Relaxed structures: P42/nmc ZrO2(100) on P41212 SiO2(001)

4 cells of ZrO2(100) on 3 of SiO2(001), with [010] along [110]; the film is strained by +1.0% and −2.6% in the plane and +1.6% along its normal. The learned potential PET-MAD placed the film on the substrate, for up to three pairs of terminations. DFT then relaxed up to 6 Å on each side of the interface, with the rest of the substrate held and the rest of the film rigid, and the same atoms of each slab alone.

The interface (154 O, 33 Si and 44 Zr atoms), relaxed in r2SCAN+rVV10:
231
Lattice="4.9536 4.9536 0 -9.9073 4.9536 0 0 0 51.2" pbc="T T F"
O -0.788 1.311 6.72
O -5.742 6.264 6.72
O -0.788 6.264 6.72
Si 0.475 0.944 7.465
Si -4.478 5.897 7.465
Si 0.475 5.897 7.465
O -8.805 4.433 7.631
O -3.851 4.433 7.631
O 1.103 4.433 7.631
O -3.611 1.916 8.4
O 1.343 1.916 8.4
O -3.611 6.87 8.4
Si -3.424 3.457 8.85
Si 1.529 3.457 8.85
Si -3.424 8.41 8.85
O -6.844 3.669 9.287
O -1.89 3.669 9.287
O 3.064 3.669 9.287
O -4.367 3.775 10.129
O 0.586 3.775 10.129
O -4.367 8.728 10.129
Si -5.907 3.99 10.563
Si -0.953 3.99 10.563
Si -5.907 8.944 10.563
O -6.117 5.529 11.001
O -1.163 5.53 11.001
O 3.791 5.529 11.001
O -1.302 3.046 11.82
O -6.256 7.999 11.82
O -1.302 7.999 11.82
Si -1.513 1.512 12.27
Si -6.466 6.466 12.27
Si -1.513 6.466 12.27
O -7.999 6.256 12.72
O -3.046 6.256 12.72
O 1.908 6.256 12.72
O -0.569 1.174 13.534
O -5.523 6.128 13.534
O -0.569 6.128 13.534
Si 0.964 0.964 13.984
Si -3.989 5.918 13.984
Si 0.964 5.918 13.984
O -8.733 4.385 14.434
O -3.779 4.385 14.434
O 1.174 4.385 14.434
O -3.651 1.908 15.248
O 1.302 1.908 15.248
O -3.651 6.862 15.248
Si -3.441 3.441 15.698
Si 1.512 3.441 15.698
Si -3.441 8.395 15.698
O -6.862 3.651 16.148
O -1.908 3.651 16.148
O 3.046 3.651 16.148
O -4.385 3.779 16.962
O 0.569 3.779 16.962
O -4.385 8.733 16.962
Si -5.918 3.989 17.412
Si -0.964 3.989 17.412
Si 3.989 3.989 17.412
O -6.128 5.523 17.862
O -1.174 5.523 17.862
O 3.779 5.523 17.862
O -1.302 3.046 18.676
O -6.256 7.999 18.676
O -1.302 7.999 18.676
Si -1.513 1.512 19.126
Si -6.466 6.466 19.126
Si -1.513 6.466 19.126
O 1.883 6.225 19.455
O -3.053 6.338 19.561
O -7.98 6.302 19.706
O -0.597 1.129 20.391
O -5.51 6.061 20.361
O -0.553 6.12 20.382
Si 1.003 5.927 20.764
Si -3.973 5.952 20.823
Si 0.921 1.045 20.939
O 1.272 4.42 21.277
O -3.543 4.463 21.257
O -8.69 4.525 21.531
O -3.446 1.933 21.956
O -3.774 6.935 22.082
O 1.014 2.059 22.198
Si -3.863 3.407 22.435
O -5.475 3.361 22.626
Si 0.798 3.604 22.584
Si -3.996 8.394 22.693
O -0.651 4.095 23.056
O -5.482 8.555 23.325
O -3.11 3.804 23.808
O 1.781 3.905 23.88
Si -6.191 3.961 23.926
O -2.87 8.574 23.881
O -1.416 1.036 24.163
Si 3.334 4.405 24.185
O -5.811 5.492 24.181
Si -1.706 4.524 24.252
O -1.826 6.095 24.476
O -5.685 3.275 25.35
O -1.131 3.729 25.605
O 3.233 4.155 25.825
O -4.812 7.355 26.007
Zr -2.698 7.377 25.978
O 0.617 1.902 26.137
Zr -1.401 1.522 26.151
Zr -5.327 5.275 26.174
O 1.398 5.995 26.204
Zr 1.053 3.895 26.283
O -7.442 4.784 26.305
O -3.278 5.414 26.348
O -1.571 6.715 27.643
Zr -8.323 5.768 27.74
Zr -5.677 8.205 27.7
O -0.574 0.411 27.822
O -2.23 2.509 27.843
Zr 0.454 6.931 27.751
O 2.066 3.041 27.88
O -4.451 3.987 27.905
O -0.022 4.615 27.893
O -6.063 6.106 27.937
Zr -2.3 4.662 27.967
O -3.612 8.405 27.964
O -3.34 5.758 29.532
O 0.964 6.416 29.647
O 0.355 2.06 29.728
O -7.704 5.179 29.715
Zr -1.615 1.595 29.758
O -1.535 3.931 29.811
Zr 0.859 4.03 29.77
Zr -5.41 5.256 29.752
O -5.251 7.661 29.754
Zr -2.914 7.813 29.776
O -5.91 3.312 29.906
O 2.785 4.612 29.87
O -0.525 0.457 31.56
O -2.369 2.303 31.56
O 1.952 2.933 31.56
O -4.24 4.172 31.56
Zr -2.258 4.665 31.559
O 0.108 4.779 31.56
Zr -8.45 5.903 31.559
O -6.084 6.018 31.56
O -1.763 6.649 31.56
Zr 0.219 7.141 31.559
Zr -5.973 8.38 31.559
O -3.607 8.495 31.56
Zr -1.667 1.591 33.387
O 0.318 2.083 33.387
O -5.874 3.322 33.387
O -1.553 3.954 33.387
Zr 0.81 4.068 33.387
O 2.795 4.56 33.387
O -7.745 5.192 33.387
Zr -5.382 5.306 33.387
O -3.397 5.798 33.387
O 0.924 6.43 33.387
O -5.268 7.669 33.387
Zr -2.905 7.783 33.387
O -0.525 0.457 35.214
O -2.369 2.303 35.214
O 1.952 2.933 35.214
O -4.24 4.172 35.214
Zr -2.258 4.665 35.213
O 0.108 4.779 35.214
Zr -8.45 5.903 35.213
O -6.084 6.018 35.214
O -1.763 6.649 35.214
Zr 0.219 7.141 35.213
Zr -5.973 8.38 35.213
O -3.607 8.495 35.214
Zr -1.667 1.591 37.041
O 0.318 2.083 37.041
O -5.874 3.322 37.041
O -1.553 3.954 37.041
Zr 0.81 4.068 37.041
O 2.795 4.56 37.041
O -7.745 5.192 37.041
Zr -5.382 5.306 37.041
O -3.397 5.798 37.041
O 0.924 6.43 37.041
O -5.268 7.669 37.041
Zr -2.905 7.783 37.041
O -0.525 0.457 38.868
O -2.369 2.303 38.868
O 1.952 2.933 38.868
O -4.24 4.172 38.868
Zr -2.258 4.665 38.867
O 0.108 4.779 38.868
Zr -8.45 5.903 38.867
O -6.084 6.018 38.868
O -1.763 6.649 38.868
Zr 0.219 7.141 38.867
Zr -5.973 8.38 38.867
O -3.607 8.495 38.868
Zr -1.61 1.539 40.566
O 0.335 2.072 40.594
O -5.857 3.31 40.594
Zr 0.867 4.016 40.566
O 2.812 4.548 40.594
Zr -5.325 5.255 40.566
O -3.38 5.787 40.594
Zr -2.849 7.732 40.566
O -1.521 3.932 40.737
O -7.713 5.171 40.737
O 0.956 6.409 40.737
O -5.236 7.647 40.737
O -2.126 2.058 42.532
O 0.351 4.535 42.532
O -5.841 5.773 42.532
O -3.364 8.25 42.532
O -0.241 0.175 42.6
O 2.236 2.652 42.6
O -3.956 3.89 42.6
O -1.479 6.367 42.6
Zr -1.875 4.284 42.854
Zr -8.067 5.523 42.854
Zr 0.602 6.761 42.854
Zr -5.59 8 42.854
Zr -1.22 1.151 44.112
Zr 1.257 3.628 44.112
Zr -4.935 4.867 44.112
Zr -2.458 7.343 44.112
O -0.918 3.327 44.408
O -7.11 4.566 44.408
O 1.559 5.804 44.408
O -4.633 7.042 44.408
O 0.837 1.572 44.482
O -5.355 2.81 44.482
O 3.314 4.049 44.482
O -2.878 5.287 44.482

The strained slab of P42/nmc ZrO2(100) alone (88 O and 44 Zr atoms), relaxed in r2SCAN+rVV10:
132
Lattice="4.9536 4.9536 0 -9.9073 4.9536 0 0 0 32" pbc="T T F"
O 0.852 1.562 6.744
O -5.339 2.8 6.744
O 3.329 4.039 6.744
O -2.863 5.278 6.744
O -0.909 3.325 6.816
O -7.102 4.563 6.816
O 1.567 5.802 6.816
O -4.624 7.04 6.817
Zr -1.212 1.149 7.104
Zr 1.265 3.626 7.104
Zr -4.927 4.864 7.104
Zr -2.45 7.341 7.104
Zr -1.87 4.285 8.368
Zr -8.062 5.523 8.367
Zr 0.606 6.762 8.368
Zr -5.586 8 8.368
O -0.243 0.181 8.626
O 2.234 2.657 8.626
O -3.958 3.896 8.626
O -1.481 6.373 8.626
O -2.125 2.063 8.676
O 0.352 4.54 8.676
O -5.841 5.778 8.676
O -3.364 8.255 8.676
O -1.506 3.922 10.475
O -7.698 5.16 10.475
O 0.971 6.399 10.475
O -5.222 7.637 10.475
Zr -1.597 1.533 10.642
O 0.351 2.062 10.614
O -5.84 3.301 10.613
Zr 0.88 4.01 10.642
O 2.828 4.539 10.613
Zr -5.312 5.248 10.641
O -3.364 5.778 10.613
Zr -2.835 7.725 10.642
O -0.515 0.453 12.345
O -2.359 2.298 12.345
O 1.962 2.929 12.345
O -4.23 4.168 12.345
Zr -2.248 4.661 12.344
O 0.118 4.775 12.345
Zr -8.44 5.899 12.344
O -6.074 6.014 12.345
O -1.753 6.644 12.345
Zr 0.229 7.137 12.344
Zr -5.963 8.376 12.344
O -3.597 8.491 12.345
Zr -1.657 1.587 14.172
O 0.328 2.079 14.172
O -5.864 3.318 14.172
O -1.543 3.95 14.172
Zr 0.82 4.064 14.172
O 2.805 4.556 14.172
O -7.735 5.188 14.172
Zr -5.372 5.302 14.172
O -3.387 5.794 14.172
O 0.934 6.426 14.172
O -5.258 7.665 14.172
Zr -2.895 7.779 14.172
O -0.515 0.453 16
O -2.359 2.298 15.999
O 1.962 2.929 16
O -4.23 4.168 16
Zr -2.248 4.661 15.998
O 0.118 4.775 15.999
Zr -8.44 5.899 15.998
O -6.074 6.014 15.999
O -1.753 6.644 16
Zr 0.229 7.137 15.998
Zr -5.963 8.376 15.998
O -3.597 8.491 15.999
Zr -1.657 1.587 17.826
O 0.328 2.079 17.827
O -5.864 3.318 17.827
O -1.543 3.95 17.827
Zr 0.82 4.064 17.826
O 2.805 4.556 17.827
O -7.735 5.188 17.827
Zr -5.372 5.302 17.826
O -3.387 5.794 17.827
O 0.934 6.426 17.827
O -5.258 7.665 17.827
Zr -2.895 7.779 17.826
O -0.515 0.453 19.654
O -2.359 2.298 19.653
O 1.962 2.929 19.654
O -4.23 4.168 19.654
Zr -2.248 4.661 19.653
O 0.118 4.775 19.653
Zr -8.44 5.899 19.653
O -6.074 6.014 19.653
O -1.753 6.644 19.654
Zr 0.229 7.137 19.653
Zr -5.963 8.376 19.653
O -3.597 8.491 19.653
Zr -1.6 1.535 21.352
O 0.345 2.068 21.38
O -5.847 3.306 21.38
Zr 0.877 4.012 21.352
O 2.822 4.544 21.38
Zr -5.315 5.251 21.352
O -3.37 5.783 21.38
Zr -2.839 7.727 21.352
O -1.511 3.928 21.522
O -7.703 5.167 21.522
O 0.966 6.405 21.522
O -5.226 7.643 21.522
O -2.116 2.054 23.317
O 0.361 4.531 23.317
O -5.831 5.769 23.317
O -3.354 8.246 23.317
O -0.231 0.171 23.386
O 2.246 2.648 23.386
O -3.946 3.886 23.386
O -1.469 6.363 23.386
Zr -1.865 4.28 23.64
Zr -8.057 5.519 23.64
Zr 0.612 6.757 23.64
Zr -5.58 7.996 23.64
Zr -1.21 1.147 24.897
Zr 1.267 3.624 24.897
Zr -4.925 4.862 24.897
Zr -2.448 7.339 24.897
O -0.908 3.323 25.194
O -7.1 4.561 25.194
O 1.569 5.8 25.194
O -4.623 7.038 25.194
O 0.847 1.568 25.268
O -5.345 2.806 25.268
O 3.324 4.045 25.268
O -2.868 5.283 25.268

The interface (154 O, 33 Si and 44 Zr atoms), relaxed in r2SCAN+rVV10:
231
Lattice="4.9536 4.9536 0 -9.9073 4.9536 0 0 0 51.2" pbc="T T F"
O -1.911 1.301 6.604
O -6.864 6.255 6.604
O -1.911 6.255 6.604
Si -8.001 5.896 7.53
Si -3.047 5.896 7.53
Si 1.907 5.896 7.53
O -8.646 4.457 7.83
O -3.693 4.457 7.83
O 1.261 4.457 7.83
O -3.732 1.936 8.601
O 1.221 1.936 8.601
O -3.732 6.889 8.601
Si -3.45 3.454 9.076
Si 1.504 3.454 9.076
Si -3.45 8.407 9.076
O -6.868 3.633 9.549
O -1.915 3.633 9.549
O 3.039 3.633 9.549
O -4.394 3.786 10.337
O 0.56 3.786 10.337
O -4.394 8.74 10.337
Si -5.921 3.989 10.804
Si -0.968 3.989 10.804
Si 3.986 3.989 10.804
O -6.139 5.525 11.248
O -1.185 5.525 11.248
O 3.769 5.525 11.248
O -1.302 3.046 12.069
O -6.256 7.999 12.069
O -1.302 7.999 12.069
Si -1.513 1.512 12.519
Si -6.466 6.466 12.519
Si -1.513 6.466 12.519
O -7.999 6.256 12.969
O -3.046 6.256 12.969
O 1.908 6.256 12.969
O -0.569 1.174 13.783
O -5.523 6.128 13.783
O -0.569 6.128 13.783
Si 0.964 0.964 14.233
Si -3.989 5.918 14.233
Si 0.964 5.918 14.233
O -8.733 4.385 14.682
O -3.779 4.385 14.682
O 1.174 4.385 14.682
O -3.651 1.908 15.497
O 1.302 1.908 15.497
O -3.651 6.862 15.497
Si -3.441 3.441 15.946
Si 1.512 3.441 15.946
Si -3.441 8.395 15.946
O -6.862 3.651 16.396
O -1.908 3.651 16.396
O 3.046 3.651 16.396
O -4.385 3.779 17.21
O 0.569 3.779 17.21
O -4.385 8.733 17.21
Si -5.918 3.989 17.66
Si -0.964 3.989 17.66
Si 3.989 3.989 17.66
O -6.128 5.523 18.11
O -1.174 5.523 18.11
O 3.779 5.523 18.11
O -1.302 3.046 18.924
O -6.256 7.999 18.924
O -1.302 7.999 18.924
Si -1.513 1.512 19.374
Si -6.466 6.466 19.374
Si -1.513 6.466 19.374
O 1.901 6.141 19.715
O -3.043 6.19 19.788
O -7.992 6.297 19.914
O -5.546 6.205 20.642
O -0.523 6.15 20.635
O -0.575 1.208 20.661
Si -4.032 5.859 21.02
Si 1.027 5.926 21.052
Si 0.949 1.057 21.181
O -4.07 4.298 21.389
O 1.262 4.45 21.681
O -8.731 4.481 21.677
O -3.33 1.97 22.162
O -3.642 6.827 22.241
O 1.199 2.022 22.472
Si -3.386 3.506 22.632
Si -3.337 8.315 22.731
O -2.07 4.412 22.867
Si 1.466 3.533 22.989
O -6.767 3.481 23.178
O 2.967 3.626 23.651
O -4.333 3.491 23.952
O -4.245 8.456 24.116
O 0.455 4.067 24.187
O -0.967 6.135 24.175
Si -0.79 7.71 24.233
Si -1.256 4.387 24.298
O -5.845 6.236 24.34
O -1.707 2.699 24.468
Si -5.754 7.827 24.456
O -6.165 3.421 25.703
O -1.474 4.542 25.993
O -5.547 7.982 26.096
Zr -1.863 1.94 26.238
O 2.702 4.869 26.28
O -7.816 5.283 26.322
Zr -5.701 5.57 26.262
O -3.663 6.147 26.273
O 0.891 6.609 26.298
O 0.199 2.406 26.384
Zr -3.248 8.128 26.365
Zr 0.721 4.418 26.465
O -4.653 4.483 27.823
Zr 1.211 1.334 27.874
Zr -4.905 2.468 27.903
Zr -2.569 5.122 27.865
O -2.017 7.211 27.902
O -2.553 2.927 27.966
Zr 3.634 3.9 28.039
O -6.357 6.521 28.012
O 1.644 3.392 28.135
O -0.289 5.179 28.102
O -4.057 8.845 28.058
O -0.802 0.913 28.165
O -3.747 6.27 29.686
O -8.088 5.662 29.83
O 0.638 6.934 29.815
Zr -1.974 2.111 29.861
O -6.227 3.818 29.929
O -1.946 4.475 29.862
Zr 0.486 4.536 29.931
O 2.463 5.059 29.868
Zr -5.748 5.797 29.884
O -5.623 8.132 29.907
Zr -3.233 8.261 29.913
O -0.032 2.603 29.98
O -0.886 0.96 31.681
Zr 1.097 1.453 31.68
Zr -5.095 2.691 31.68
O -2.73 2.806 31.681
O 1.591 3.437 31.681
Zr 3.574 3.929 31.68
O -4.601 4.675 31.681
Zr -2.619 5.168 31.68
O -0.253 5.282 31.681
O -6.445 6.521 31.681
O -2.124 7.152 31.681
O -3.968 8.998 31.681
Zr -2.028 2.094 33.508
O -0.043 2.586 33.508
O -6.235 3.825 33.508
O -1.914 4.457 33.508
Zr 0.449 4.571 33.508
O 2.434 5.063 33.508
O -8.106 5.695 33.508
Zr -5.743 5.809 33.508
O -3.758 6.302 33.508
O 0.563 6.934 33.508
O -5.629 8.172 33.508
Zr -3.266 8.286 33.508
O -0.886 0.96 35.335
Zr 1.097 1.453 35.334
Zr -5.095 2.691 35.334
O -2.73 2.806 35.335
O 1.591 3.437 35.335
Zr 3.574 3.929 35.334
O -4.601 4.675 35.335
Zr -2.619 5.168 35.334
O -0.253 5.282 35.335
O -6.445 6.521 35.335
O -2.124 7.152 35.335
O -3.968 8.998 35.335
Zr -2.028 2.094 37.162
O -0.043 2.586 37.162
O -6.235 3.825 37.162
O -1.914 4.457 37.162
Zr 0.449 4.571 37.162
O 2.434 5.063 37.162
O -8.106 5.695 37.162
Zr -5.743 5.809 37.162
O -3.758 6.302 37.162
O 0.563 6.934 37.162
O -5.629 8.172 37.162
Zr -3.266 8.286 37.162
O -0.886 0.96 38.989
Zr 1.097 1.453 38.988
Zr -5.095 2.691 38.988
O -2.73 2.806 38.989
O 1.591 3.437 38.989
Zr 3.574 3.929 38.988
O -4.601 4.675 38.989
Zr -2.619 5.168 38.988
O -0.253 5.282 38.989
O -6.445 6.521 38.989
O -2.124 7.152 38.989
O -3.968 8.998 38.989
Zr -1.971 2.043 40.687
O -0.026 2.575 40.715
O -6.218 3.813 40.715
Zr 0.506 4.519 40.687
O 2.451 5.052 40.715
Zr -5.686 5.758 40.687
O -3.741 6.29 40.715
Zr -3.21 8.235 40.687
O -1.882 4.436 40.858
O -8.074 5.674 40.858
O 0.595 6.912 40.858
O -5.597 8.151 40.858
O -0.602 0.678 42.721
O -2.487 2.561 42.653
O 1.875 3.155 42.721
O -4.317 4.393 42.721
O -0.01 5.038 42.653
O -6.202 6.276 42.653
O -1.84 6.87 42.721
O -3.725 8.753 42.653
Zr -2.236 4.788 42.975
Zr -8.428 6.026 42.975
Zr 0.241 7.264 42.975
Zr -5.951 8.503 42.975
Zr -1.581 1.655 44.233
Zr 0.896 4.131 44.233
Zr -5.296 5.37 44.233
Zr -2.819 7.847 44.233
O -1.279 3.83 44.529
O -7.471 5.069 44.529
O 1.198 6.307 44.529
O -4.995 7.545 44.529
O 0.476 2.075 44.603
O -5.716 3.314 44.603
O 2.953 4.552 44.603
O -3.239 5.79 44.603
